Relaxed structures: Cmcm Nb2B3(111) on Fm-3m TaN(100)

2 cells of Nb2B3(111) on 9 of TaN(100), with [10-1] along [001]; the film is strained by +0.7% and −3.5% in the plane and +0.3% along its normal. The learned potential PET-MAD placed the film on the substrate, for up to three pairs of terminations. DFT then relaxed up to 6 Å on each side of the interface, with the rest of the substrate held and the rest of the film rigid, and the same atoms of each slab alone.

The interface (72 B, 54 N, 48 Nb and 54 Ta atoms), relaxed in r2SCAN+rVV10:
228
Lattice="3.1032 3.1032 0 -15.5158 12.4126 0 0 0 40.32" pbc="T T F"
N -3.381 3.003 7.01
N -0.277 3.003 7.01
N 2.826 3.003 7.01
N -6.484 6.106 7.01
N -3.381 6.106 7.01
N -9.587 9.209 7.01
N -6.484 9.209 7.01
N -12.69 12.312 7.01
N -9.587 12.312 7.01
Ta 1.272 1.448 7.371
Ta -4.934 4.551 7.371
Ta -1.831 4.551 7.371
Ta 1.272 4.551 7.371
Ta -8.037 7.654 7.371
Ta -4.934 7.654 7.371
Ta -11.14 10.757 7.371
Ta -8.037 10.757 7.371
Ta -11.14 13.86 7.371
Ta -3.341 3.025 9.297
Ta -0.238 3.025 9.297
Ta 2.865 3.025 9.297
Ta -6.444 6.128 9.297
Ta -3.341 6.128 9.297
Ta -9.547 9.231 9.297
Ta -6.444 9.231 9.297
Ta -12.65 12.334 9.297
Ta -9.547 12.334 9.297
N -1.789 1.476 9.548
N 1.314 1.476 9.548
N -4.892 4.58 9.548
N -1.789 4.58 9.548
N -7.995 7.683 9.548
N -4.892 7.683 9.548
N -11.098 10.786 9.548
N -7.995 10.786 9.548
N -11.098 13.889 9.548
N -3.404 3.011 11.551
N -0.301 3.011 11.551
N 2.802 3.011 11.551
N -6.507 6.114 11.551
N -3.404 6.114 11.551
N -9.61 9.217 11.551
N -6.507 9.217 11.551
N -12.713 12.32 11.551
N -9.61 12.32 11.551
Ta 1.259 1.462 11.763
Ta -4.947 4.565 11.763
Ta -1.844 4.565 11.763
Ta 1.259 4.565 11.763
Ta -8.05 7.668 11.763
Ta -4.947 7.668 11.763
Ta -11.154 10.771 11.763
Ta -8.05 10.771 11.763
Ta -11.154 13.874 11.763
Ta -0.148 0.172 13.749
Ta -3.242 3.107 13.752
Ta -0.102 3.193 13.761
Ta -6.371 5.994 13.8
Ta -3.42 6.082 13.759
Ta -9.384 9.214 13.761
Ta -6.647 9.186 13.8
Ta -9.711 12.411 13.805
Ta -12.442 12.466 13.758
N -8.037 7.439 13.916
N -4.983 7.703 13.95
N -11.081 10.652 13.855
N -8.008 10.98 13.852
N -11.014 14.168 13.947
N 1.492 1.632 13.996
N -1.664 1.664 14.044
N -4.902 4.452 14.053
N -1.725 4.67 14.085
N -3.249 3.092 15.906
N -9.594 9.132 15.949
N -0.179 0.144 16.016
N -0.092 3.105 16.041
Ta -7.935 7.686 16.046
N -6.481 9.384 15.957
Ta -8.159 10.822 15.972
Ta -10.949 10.866 15.988
N -12.551 12.336 15.98
N -9.493 12.516 15.971
N -6.527 5.929 16.097
N -3.514 6.109 16.109
Ta -5.167 7.645 16.112
Ta -11.076 13.986 16.147
Ta 1.534 1.532 16.193
Ta -1.804 1.648 16.273
Ta -4.896 4.357 16.304
Ta -1.754 4.66 16.365
N -8.05 11.083 18.023
Ta -6.756 9.206 18.146
Ta -12.398 12.407 18.148
N -8.274 7.565 18.152
Ta -9.47 9.414 18.196
N -10.992 10.873 18.184
N -10.694 13.789 18.242
N -1.368 1.473 18.251
N 1.512 1.697 18.276
Ta -0.256 3.381 18.286
Ta -3.513 5.986 18.286
N -5.16 7.573 18.31
Ta -15.322 12.311 18.281
N -5.192 4.567 18.433
Ta -6.744 6.028 18.451
N -2.238 4.346 18.711
Ta -9.402 12.344 18.936
Ta -0.803 6.075 19.008
Nb -1.116 1.421 20.349
Nb -8.632 7.614 20.328
B -7.629 9.682 20.29
Nb -13.758 14.042 20.43
B -0.002 3.457 20.494
Nb -5.684 7.826 20.48
B -6.817 5.832 20.709
B -14.827 12.007 20.668
B -9.004 12.478 21.088
Nb -2.17 4.139 21.182
B -1.253 6.319 21.17
Nb -9.921 10.271 21.2
B -7.705 11.205 21.174
B -0.009 5.066 21.297
B -13.381 12.128 21.724
B -5.525 5.954 21.855
B -4.314 4.704 22.047
B -12.118 10.878 21.984
Nb -11.232 13.059 21.977
Nb -3.39 6.87 22.067
B -9.515 8.267 22.501
B -1.798 2.094 22.559
Nb 0.308 3.071 22.641
Nb -7.411 9.269 22.595
Nb 0.002 0.23 22.809
Nb -7.685 6.451 22.802
B -5.599 7.458 22.912
B -13.416 13.629 22.883
B -3.063 4.859 23.341
B -10.845 11.062 23.298
Nb -8.64 11.979 23.397
Nb -0.877 5.78 23.452
B -9.55 9.781 23.499
B -1.798 3.588 23.556
B -4.301 7.619 24.146
B -12.086 13.807 24.107
Nb -13 11.618 24.223
Nb -5.216 5.426 24.259
B -10.81 12.526 24.317
B -3.035 6.33 24.36
B -0.489 3.736 24.794
B -8.239 9.943 24.765
Nb -1.505 1.652 24.877
Nb -9.262 7.863 24.861
Nb 1.342 1.881 25.088
Nb -6.406 8.101 25.08
B -7.433 6.019 25.168
B -15.202 12.207 25.164
B -1.773 6.523 25.597
B -9.536 12.726 25.571
Nb -2.694 4.335 25.711
Nb -10.453 10.54 25.689
B -0.502 5.236 25.797
B -8.259 11.443 25.797
B -6.13 6.173 26.404
B -13.888 12.379 26.404
Nb -3.937 7.08 26.511
Nb -11.695 13.286 26.511
B -4.862 4.882 26.616
B -12.62 11.088 26.616
B -2.297 2.281 27.039
B -10.055 8.487 27.039
Nb -0.219 3.311 27.125
Nb -7.977 9.517 27.125
Nb -0.478 0.444 27.339
Nb -8.236 6.65 27.339
B -6.158 7.68 27.422
B -13.916 13.886 27.422
B -3.594 5.079 27.846
B -11.352 11.285 27.846
Nb -1.414 5.986 27.952
Nb -9.172 12.192 27.952
B -2.326 3.788 28.063
B -10.084 9.994 28.063
B -4.857 7.827 28.656
B -12.615 14.033 28.656
Nb -5.763 5.626 28.753
Nb -13.521 11.832 28.753
B -3.585 6.538 28.856
B -11.343 12.745 28.856
B -1.013 3.937 29.322
B -8.771 10.143 29.322
Nb -2.035 1.862 29.405
Nb -9.793 8.068 29.405
Nb 0.795 2.112 29.61
Nb -6.963 8.318 29.61
B 2.868 3.126 29.699
B -4.89 9.332 29.699
B -2.31 6.724 30.093
B -10.068 12.931 30.093
Nb -3.236 4.541 30.182
Nb -10.994 10.748 30.182
B -1.028 5.439 30.321
B -8.786 11.646 30.321
B -6.674 6.391 30.909
B -14.432 12.597 30.909
Nb -4.473 7.274 30.964
Nb -12.231 13.481 30.964
B -5.386 5.106 31.098
B -13.144 11.312 31.098
Nb -0.766 3.53 31.634
Nb -8.524 9.736 31.634
B -2.844 2.497 31.7
B -10.601 8.703 31.7
Nb 2.108 3.742 31.849
Nb -5.65 9.948 31.849
B 1.048 1.696 32.068
B -6.71 7.902 32.068
Nb -1.974 6.224 32.349
Nb -9.731 12.43 32.349
B -2.84 4.043 32.498
B -10.598 10.25 32.498
B -4.08 5.232 32.591
B -11.838 11.439 32.591
Nb -6.265 5.814 33.103
B -5.291 8.001 33.089
Nb -14.022 12.021 33.103
B -13.049 14.207 33.089
B -4.098 6.805 33.296
B -11.856 13.011 33.296

The slab of Fm-3m TaN(100) alone (54 N and 54 Ta atoms), relaxed in r2SCAN+rVV10:
108
Lattice="3.1032 3.1032 0 -15.5158 12.4126 0 0 0 25.6" pbc="T T F"
N -3.381 3.003 7.038
N -0.277 3.003 7.038
N 2.826 3.003 7.038
N -6.484 6.106 7.038
N -3.381 6.106 7.038
N -9.587 9.209 7.038
N -6.484 9.209 7.038
N -12.69 12.312 7.038
N -9.587 12.312 7.038
Ta 1.272 1.448 7.399
Ta -4.934 4.551 7.399
Ta -1.831 4.551 7.399
Ta 1.272 4.551 7.399
Ta -8.037 7.654 7.399
Ta -4.934 7.654 7.399
Ta -11.14 10.757 7.399
Ta -8.037 10.757 7.399
Ta -11.14 13.86 7.399
Ta -3.341 3.025 9.324
Ta -0.238 3.025 9.324
Ta 2.865 3.025 9.324
Ta -6.444 6.128 9.324
Ta -3.341 6.128 9.324
Ta -9.547 9.231 9.324
Ta -6.444 9.231 9.324
Ta -12.65 12.334 9.324
Ta -9.547 12.334 9.324
N -1.789 1.476 9.575
N 1.314 1.476 9.575
N -4.892 4.58 9.575
N -1.789 4.58 9.575
N -7.995 7.683 9.575
N -4.892 7.683 9.575
N -11.098 10.786 9.575
N -7.995 10.786 9.575
N -11.098 13.889 9.575
N -3.404 3.011 11.579
N -0.301 3.011 11.579
N 2.802 3.011 11.579
N -6.507 6.114 11.579
N -3.404 6.114 11.579
N -9.61 9.217 11.579
N -6.507 9.217 11.579
N -12.713 12.32 11.579
N -9.61 12.32 11.579
Ta 1.259 1.462 11.79
Ta -4.947 4.565 11.79
Ta -1.844 4.565 11.79
Ta 1.259 4.565 11.79
Ta -8.05 7.668 11.79
Ta -4.947 7.668 11.79
Ta -11.154 10.771 11.79
Ta -8.05 10.771 11.79
Ta -11.154 13.874 11.79
Ta -12.481 12.477 13.745
Ta -0.061 0.139 13.766
Ta -0.056 3.012 13.774
Ta -3.274 3.257 13.779
Ta -3.172 6.103 13.784
Ta -6.498 6.347 13.784
Ta -6.247 9.367 13.773
Ta -9.504 9.458 13.76
Ta -9.349 12.545 13.761
N -1.746 1.609 13.994
N 1.559 1.617 14.046
N -1.552 4.638 13.996
N -4.915 4.755 13.973
N -4.752 7.713 13.98
N -7.935 7.957 14.018
N -7.855 10.913 14.021
N -10.961 14.052 14.038
N -10.935 11.025 14.062
N -0.116 2.987 16.005
N -3.277 3.234 16.035
N -3.18 6.13 16.017
N -6.455 6.332 16.012
N -6.271 9.342 16.043
N -9.578 9.386 16.016
N -12.595 12.392 16.013
N -0.117 0.111 16.052
N -9.392 12.501 16.06
Ta -1.792 1.565 16.215
Ta -1.549 4.62 16.182
Ta -4.906 4.755 16.173
Ta -4.737 7.72 16.185
Ta -7.972 7.944 16.213
Ta -7.924 10.841 16.238
Ta 1.532 1.58 16.251
Ta -10.992 11.007 16.272
Ta -11.059 13.963 16.258
Ta -3.178 3.158 18.135
Ta -0.099 3.207 18.134
Ta -6.28 6.287 18.118
Ta -3.234 6.338 18.117
Ta 2.993 3.171 18.175
Ta -9.378 9.398 18.158
Ta -6.311 9.414 18.151
Ta -12.495 12.499 18.177
Ta -9.404 12.479 18.188
N 1.432 1.631 18.541
N -4.732 4.727 18.486
N -1.679 4.76 18.472
N -7.833 7.83 18.515
N -4.762 7.868 18.521
N -1.639 1.633 18.554
N -10.952 10.929 18.566
N -7.841 10.956 18.578
N -10.95 14.052 18.581

The strained slab of Cmcm Nb2B3(111) alone (72 B and 48 Nb atoms), relaxed in r2SCAN+rVV10:
120
Lattice="3.1032 3.1032 0 -15.5158 12.4126 0 0 0 26.88" pbc="T T F"
B -0.167 3.486 6.945
B -7.925 9.692 6.945
Nb -1.157 1.435 7.004
Nb -8.914 7.642 7.004
Nb 1.643 1.739 7.212
Nb -6.115 7.945 7.212
B -7.179 5.83 7.311
B -14.937 12.036 7.311
B -0.195 5.09 7.665
B -1.443 6.289 7.75
B -7.953 11.296 7.665
B -9.201 12.495 7.75
Nb -2.327 4.109 7.892
Nb -10.085 10.315 7.892
B -5.758 5.973 8.335
B -13.516 12.179 8.335
B -4.509 4.71 8.53
B -12.267 10.917 8.53
Nb -3.591 6.899 8.624
Nb -11.349 13.106 8.624
B -1.96 2.09 9.135
B -9.718 8.296 9.135
Nb 0.143 3.102 9.253
Nb -7.615 9.309 9.253
Nb -0.157 0.287 9.457
Nb -7.915 6.494 9.457
B -5.812 7.471 9.504
B -13.57 13.678 9.504
B -3.262 4.888 9.934
B -11.02 11.095 9.934
Nb -1.052 5.806 10.076
Nb -8.809 12.012 10.076
B -1.975 3.608 10.158
B -9.733 9.815 10.158
B -4.494 7.644 10.74
B -12.252 13.851 10.74
Nb -5.411 5.456 10.855
Nb -13.168 11.662 10.855
B -3.223 6.359 10.951
B -10.98 12.565 10.951
B -0.664 3.765 11.411
B -8.422 9.971 11.411
Nb -1.681 1.688 11.495
Nb -9.439 7.894 11.495
Nb 1.167 1.925 11.707
Nb -6.591 8.131 11.707
B -4.519 9.148 11.79
B -12.277 15.354 11.79
B -1.956 6.555 12.203
B -9.714 12.761 12.203
Nb -2.876 4.374 12.328
Nb -10.634 10.58 12.328
B -0.68 5.271 12.422
B -8.438 11.477 12.422
B -6.309 6.207 13.029
B -14.067 12.414 13.029
Nb -4.116 7.115 13.136
Nb -11.874 13.321 13.136
B -5.041 4.917 13.24
B -12.799 11.123 13.24
B -2.476 2.316 13.664
Nb -0.398 3.345 13.749
B -10.234 8.522 13.664
Nb -8.156 9.552 13.749
B 1.421 1.508 14.047
Nb 2.446 3.582 13.964
B -6.337 7.715 14.047
Nb -5.312 9.788 13.964
B -3.773 5.113 14.471
B -11.531 11.32 14.471
Nb -1.593 6.02 14.577
Nb -9.351 12.227 14.577
B -2.504 3.822 14.687
B -10.262 10.029 14.687
B -5.036 7.861 15.281
B -12.794 14.068 15.281
Nb -5.941 5.661 15.377
Nb -13.699 11.867 15.377
B -3.764 6.573 15.481
B -11.522 12.78 15.481
B -1.192 3.972 15.946
B -8.95 10.178 15.946
Nb -2.214 1.897 16.03
Nb -9.972 8.103 16.03
Nb 0.617 2.147 16.235
Nb -7.141 8.353 16.235
B 2.689 3.16 16.324
B -5.069 9.367 16.324
B -2.489 6.759 16.718
B -10.247 12.965 16.718
Nb -3.415 4.576 16.807
Nb -11.173 10.782 16.807
B -1.207 5.474 16.946
B -8.965 11.68 16.946
B -6.853 6.426 17.534
B -14.61 12.632 17.534
Nb -4.652 7.309 17.589
Nb -12.41 13.515 17.589
B -5.565 5.141 17.723
B -13.323 11.347 17.723
B -3.022 2.532 18.325
Nb -0.945 3.565 18.258
B -10.78 8.738 18.325
Nb -8.703 9.771 18.258
Nb 1.929 3.777 18.474
Nb -5.828 9.983 18.474
B 0.869 1.73 18.693
B -6.889 7.937 18.693
Nb -2.152 6.259 18.973
Nb -9.91 12.465 18.973
B -3.019 4.078 19.123
B -10.777 10.285 19.123
B -4.259 5.267 19.215
B -12.017 11.473 19.215
Nb -6.443 5.849 19.728
B -5.47 8.035 19.713
Nb -14.201 12.056 19.728
B -13.228 14.242 19.713
B -4.277 6.84 19.921
B -12.035 13.046 19.921

The interface (72 B, 54 N, 48 Nb and 54 Ta atoms), relaxed in r2SCAN+rVV10:
228
Lattice="3.1032 3.1032 0 -15.5158 12.4126 0 0 0 40.32" pbc="T T F"
N -3.381 3.003 7.181
N -0.277 3.003 7.181
N 2.826 3.003 7.181
N -6.484 6.106 7.181
N -3.381 6.106 7.181
N -9.587 9.209 7.181
N -6.484 9.209 7.181
N -12.69 12.312 7.181
N -9.587 12.312 7.181
Ta 1.272 1.448 7.542
Ta -4.934 4.551 7.542
Ta -1.831 4.551 7.542
Ta 1.272 4.551 7.542
Ta -8.037 7.654 7.542
Ta -4.934 7.654 7.542
Ta -11.14 10.757 7.542
Ta -8.037 10.757 7.542
Ta -11.14 13.86 7.542
Ta -3.341 3.025 9.468
Ta -0.238 3.025 9.468
Ta 2.865 3.025 9.468
Ta -6.444 6.128 9.468
Ta -3.341 6.128 9.468
Ta -9.547 9.231 9.468
Ta -6.444 9.231 9.468
Ta -12.65 12.334 9.468
Ta -9.547 12.334 9.468
N -1.789 1.476 9.719
N 1.314 1.476 9.719
N -4.892 4.58 9.719
N -1.789 4.58 9.719
N -7.995 7.683 9.719
N -4.892 7.683 9.719
N -11.098 10.786 9.719
N -7.995 10.786 9.719
N -11.098 13.889 9.719
N -3.404 3.011 11.722
N -0.301 3.011 11.722
N 2.802 3.011 11.722
N -6.507 6.114 11.722
N -3.404 6.114 11.722
N -9.61 9.217 11.722
N -6.507 9.217 11.722
N -12.713 12.32 11.722
N -9.61 12.32 11.722
Ta 1.259 1.462 11.934
Ta -4.947 4.565 11.934
Ta -1.844 4.565 11.934
Ta 1.259 4.565 11.934
Ta -8.05 7.668 11.934
Ta -4.947 7.668 11.934
Ta -11.154 10.771 11.934
Ta -8.05 10.771 11.934
Ta -11.154 13.874 11.934
Ta -0.2 3.013 13.901
Ta 2.936 3.142 13.938
Ta -9.528 9.538 13.89
Ta -9.391 12.512 13.9
Ta -12.528 12.577 13.927
Ta -3.306 3.014 13.993
Ta -3.315 5.867 13.954
Ta -6.604 6.128 13.97
N -4.874 7.479 14.04
N -8.024 7.922 13.996
Ta -6.304 9.285 13.951
N -5.074 4.504 14.055
N -10.927 14.086 14.093
N 1.376 1.583 14.239
N -7.837 10.943 14.158
N -11.028 11.046 14.217
N -1.786 1.48 14.316
N -1.663 4.494 14.278
N -3.421 6.252 16.13
Ta -7.907 7.604 16.056
N -9.395 9.35 16.112
N -6.54 9.361 16.115
N -9.491 12.488 16.061
N 2.834 3.015 16.162
Ta -4.771 4.509 16.208
N -6.341 6.083 16.166
Ta -4.949 7.812 16.159
N -12.529 12.471 16.184
N -3.342 2.836 16.336
Ta -10.982 14.004 16.259
Ta 1.244 1.471 16.433
Ta -10.98 10.84 16.435
Ta -7.971 11.011 16.36
N -0.321 2.999 16.473
Ta -1.99 4.574 16.496
Ta 1.356 4.461 16.678
N -7.898 7.934 18.053
N -5.117 4.662 18.321
Ta -3.438 6.067 18.311
N -5.039 7.602 18.322
Ta -9.46 9.278 18.324
Ta -6.314 9.459 18.297
N 1.689 1.763 18.423
Ta -15.157 12.326 18.431
Ta -12.251 12.427 18.353
N -10.601 13.845 18.356
Ta -6.687 6.157 18.466
N -7.85 10.816 18.648
Ta -3.759 3.019 18.741
N -1.989 4.319 18.682
N 0.765 4.592 18.702
N -10.764 10.997 18.73
Ta -0.373 2.701 18.854
Ta -9.114 12.464 18.938
B -7.975 6.979 20.349
B -0.233 0.866 20.408
Nb -5.721 7.893 20.522
Nb -13.596 14.162 20.533
B -6.711 5.777 20.693
B -14.576 12.016 20.696
Nb -2.132 4.322 20.881
Nb 0.736 4.522 21.025
B -1.049 6.344 20.98
Nb -10.04 10.471 20.985
Nb -7.095 10.701 20.986
B -8.965 12.516 21.088
B -8.033 8.542 21.198
B -0.298 2.447 21.26
B -13.244 12.203 21.735
B -5.425 5.963 21.768
B -4.186 4.739 21.913
Nb -3.284 6.9 21.954
B -12.029 10.957 21.97
Nb -11.118 13.138 21.968
B 1 2.593 22.545
B -6.764 8.765 22.513
Nb 0.068 0.391 22.725
Nb -7.673 6.558 22.691
B -5.481 7.458 22.827
B -13.266 13.684 22.849
B -2.893 4.868 23.2
B -10.695 11.068 23.214
Nb -0.805 5.89 23.26
Nb -8.605 12.082 23.295
Nb -1.105 3.067 23.444
Nb -8.865 9.239 23.425
B -6.79 10.267 23.519
B 0.973 4.087 23.558
B -4.204 7.676 24.021
B -11.983 13.895 24.033
Nb -5.108 5.477 24.135
Nb -12.891 11.693 24.144
B -2.921 6.383 24.226
B -10.704 12.589 24.233
B -0.823 1.139 24.827
B -8.578 7.332 24.817
Nb -6.384 8.239 24.936
Nb 1.366 2.042 24.95
B -7.3 6.041 25.047
B -15.064 12.254 25.062
B -1.619 6.541 25.461
B -9.39 12.746 25.465
Nb -2.645 4.464 25.558
Nb -10.411 10.663 25.556
B -0.83 2.633 25.847
Nb 0.195 4.706 25.764
B -8.588 8.839 25.847
Nb -7.563 10.912 25.764
B -6.024 6.238 26.271
B -13.782 12.444 26.271
Nb -3.844 7.145 26.376
Nb -11.602 13.351 26.376
B -4.755 4.946 26.482
B -12.513 11.152 26.482
B 0.478 2.779 27.089
B -7.28 8.985 27.089
Nb -0.433 0.583 27.196
Nb -8.191 6.79 27.196
B -6.012 7.695 27.301
B -13.77 13.901 27.301
B -3.447 5.094 27.724
B -11.205 11.3 27.724
Nb -1.369 6.123 27.81
Nb -9.127 12.329 27.81
Nb -1.628 3.256 28.024
Nb -9.386 9.463 28.024
B 0.449 4.275 28.109
B -7.308 10.482 28.109
B -4.748 7.888 28.52
B -12.505 14.095 28.52
Nb -5.668 5.7 28.62
Nb -13.425 11.907 28.62
B -3.474 6.599 28.732
B -11.232 12.806 28.732
B -1.354 1.331 29.363
B -9.112 7.537 29.363
Nb 0.839 2.236 29.468
Nb -6.918 8.442 29.468
B 3.016 3.149 29.556
B -4.742 9.355 29.556
B -2.164 6.751 29.99
B -9.921 12.957 29.99
Nb -3.178 4.668 30.081
Nb -10.936 10.875 30.081
Nb -0.355 4.931 30.262
Nb -8.113 11.137 30.262
B -1.369 2.846 30.391
B -9.127 9.052 30.391
B -6.557 6.455 30.768
Nb -4.381 7.352 30.832
B -14.315 12.661 30.768
Nb -12.139 13.558 30.832
B -5.277 5.156 30.987
B -13.035 11.363 30.987
Nb -0.965 0.772 31.669
B -0.081 2.992 31.747
B -7.839 9.198 31.747
Nb -5.62 10.081 31.669
B 1.174 1.729 31.958
B -6.584 7.936 31.958
Nb -1.895 6.339 32.283
Nb -9.653 12.545 32.283
B -3.969 5.304 32.386
B -11.727 11.511 32.386
Nb -2.153 3.468 32.541
Nb -9.911 9.674 32.541
B -0.096 4.547 32.563
B -7.854 10.754 32.563
Nb -6.185 5.892 32.968
B -5.206 8.077 32.974
Nb -13.943 12.098 32.968
B -12.964 14.283 32.974
B -4.011 6.876 33.152
B -11.768 13.083 33.152

The strained slab of Cmcm Nb2B3(111) alone (72 B and 48 Nb atoms), relaxed in r2SCAN+rVV10:
120
Lattice="3.1032 3.1032 0 -15.5158 12.4126 0 0 0 25.92" pbc="T T F"
B -0.489 0.781 6.569
B -8.247 6.987 6.569
B -7.058 5.789 6.742
B -14.816 11.995 6.742
Nb 1.669 1.759 6.763
Nb -6.088 7.965 6.763
B -0.551 2.372 7.226
Nb -2.321 4.17 7.213
B -1.304 6.205 7.181
B -8.309 8.578 7.226
Nb -10.079 10.376 7.213
B -9.062 12.412 7.181
Nb 0.483 4.425 7.457
Nb -7.275 10.632 7.457
B -5.663 5.918 7.72
B -13.42 12.124 7.72
B -4.43 4.674 7.974
Nb -3.526 6.882 8.048
B -12.188 10.88 7.974
Nb -11.284 13.088 8.048
B 0.782 2.499 8.751
B -6.975 8.705 8.751
Nb -0.119 0.308 8.907
Nb -7.877 6.515 8.907
B -5.705 7.407 8.957
B -13.463 13.613 8.957
B -3.131 4.821 9.337
B -10.889 11.027 9.337
Nb -1.035 5.838 9.48
Nb -8.793 12.044 9.48
Nb -1.311 2.993 9.66
Nb -9.068 9.2 9.66
B 0.779 4.004 9.764
B -6.979 10.21 9.764
B -4.403 7.614 10.169
B -12.161 13.82 10.169
Nb -5.32 5.425 10.284
Nb -13.078 11.631 10.284
B -3.142 6.33 10.373
B -10.899 12.536 10.373
B -1.011 1.062 11.017
B -8.769 7.268 11.017
Nb 1.185 1.964 11.118
Nb -6.573 8.17 11.118
B -4.394 9.08 11.224
B -12.152 15.286 11.224
B -1.834 6.486 11.635
B -9.592 12.692 11.635
Nb -2.849 4.405 11.725
Nb -10.607 10.611 11.725
Nb -0.005 4.647 11.938
Nb -7.763 10.853 11.938
B -1.03 2.573 12.021
B -8.788 8.78 12.021
B -6.224 6.178 12.445
B -13.982 12.385 12.445
Nb -4.044 7.085 12.551
Nb -11.802 13.291 12.551
B -4.955 4.886 12.657
B -12.713 11.093 12.657
B 0.278 2.719 13.264
B -7.48 8.926 13.264
Nb -0.633 0.524 13.371
Nb -8.391 6.73 13.371
B -6.213 7.635 13.475
B -13.97 13.841 13.475
B -3.647 5.034 13.898
B -11.405 11.241 13.898
Nb -1.569 6.064 13.984
Nb -9.327 12.27 13.984
Nb -1.829 3.197 14.198
Nb -9.586 9.403 14.198
B 0.249 4.216 14.283
B -7.509 10.422 14.283
B -4.948 7.829 14.694
B -12.706 14.035 14.694
Nb -5.868 5.641 14.794
Nb -13.625 11.847 14.794
B -3.675 6.54 14.906
B -11.432 12.746 14.906
B -1.554 1.271 15.537
B -9.312 7.477 15.537
Nb 0.639 2.176 15.643
Nb -7.119 8.383 15.643
B 2.816 3.09 15.731
B -4.942 9.296 15.731
B -2.364 6.692 16.164
B -10.122 12.898 16.164
Nb -3.378 4.609 16.255
Nb -11.136 10.815 16.255
Nb -0.555 4.872 16.436
Nb -8.313 11.078 16.436
B -1.569 2.787 16.565
B -9.327 8.993 16.565
B -6.757 6.395 16.943
B -14.515 12.601 16.943
Nb -4.581 7.293 17.006
Nb -12.339 13.499 17.006
B -5.478 5.097 17.161
B -13.235 11.303 17.161
Nb 1.938 3.816 17.843
Nb -5.82 10.022 17.843
B -0.282 2.933 17.921
B -8.04 9.139 17.921
B 0.974 1.67 18.132
B -6.784 7.876 18.132
Nb -2.095 6.279 18.457
Nb -9.853 12.486 18.457
B -4.169 5.245 18.561
B -11.927 11.451 18.561
Nb -2.354 3.408 18.715
B -0.296 4.488 18.738
Nb -10.111 9.615 18.715
B -8.054 10.694 18.738
Nb -6.385 5.832 19.142
B -5.406 8.018 19.149
Nb -14.143 12.039 19.142
B -13.164 14.224 19.149
B -4.211 6.817 19.326
B -11.969 13.023 19.326
